Relaxed surfaces of TiPt3I6K2Cl6 (C2/m)

Miller indices refer to the conventional cell with roughly a = 11.7 Å, b = 7.2 Å, c = 13.1 Å, beta = 90.3°. A slab's termination, or an adsorbate's site, needn't be the most stable one. Unless it was free, the lattice is the bulk crystal's, which may come from another functional.

A (010) slab (18 Cl, 18 I, 6 K, 9 Pt and 3 Ti atoms), relaxed in r2SCAN with the first 18 atoms held:
54
Lattice="11.588 0 0 -0.0506 13.1664 0 0 0 26.5457" pbc="T T F"
Cl 6.835 1.297 11.585
Cl 4.703 11.87 11.585
Ti 5.794 0 13.273
K 9.677 1.022 13.273
Cl 3.98 1.463 13.273
I 1.906 4.821 13.273
I 5.765 4.832 13.273
I 9.636 4.827 13.273
Pt -0.025 6.583 13.273
Pt 3.843 6.585 13.273
Pt 7.695 6.582 13.273
I 1.902 8.339 13.273
I 5.773 8.334 13.273
I 9.632 8.346 13.273
Cl 7.558 11.704 13.273
K 1.86 12.145 13.273
Cl 6.835 1.297 14.96
Cl 4.703 11.87 14.96
Cl 1.076 1.335 8.118
Cl 10.462 11.832 8.118
I 3.842 4.833 9.002
I 7.696 8.333 9.002
I 7.701 4.824 9.112
Pt 5.769 6.583 9.093
I 3.836 8.343 9.112
I 11.553 4.837 9.226
Pt 1.898 6.578 9.167
Pt 9.64 6.589 9.167
I -0.015 8.33 9.226
Ti 0 0 9.637
Cl 9.697 1.382 9.764
Cl 1.84 11.784 9.764
K 3.607 1.274 10.086
K 7.931 11.892 10.086
Cl 0.886 1.377 11.447
Cl 10.651 11.789 11.447
Cl 0.886 1.377 15.099
Cl 10.651 11.789 15.099
K 3.607 1.274 16.459
K 7.931 11.892 16.459
Cl 9.697 1.382 16.782
Cl 1.84 11.784 16.782
Ti 0 0 16.909
I 11.553 4.837 17.32
I -0.015 8.33 17.32
I 7.701 4.824 17.434
Pt 1.898 6.578 17.379
Pt 9.64 6.589 17.379
I 3.836 8.343 17.434
I 3.842 4.833 17.544
Pt 5.769 6.583 17.452
I 7.696 8.333 17.544
Cl 1.076 1.335 18.428
Cl 10.462 11.832 18.428
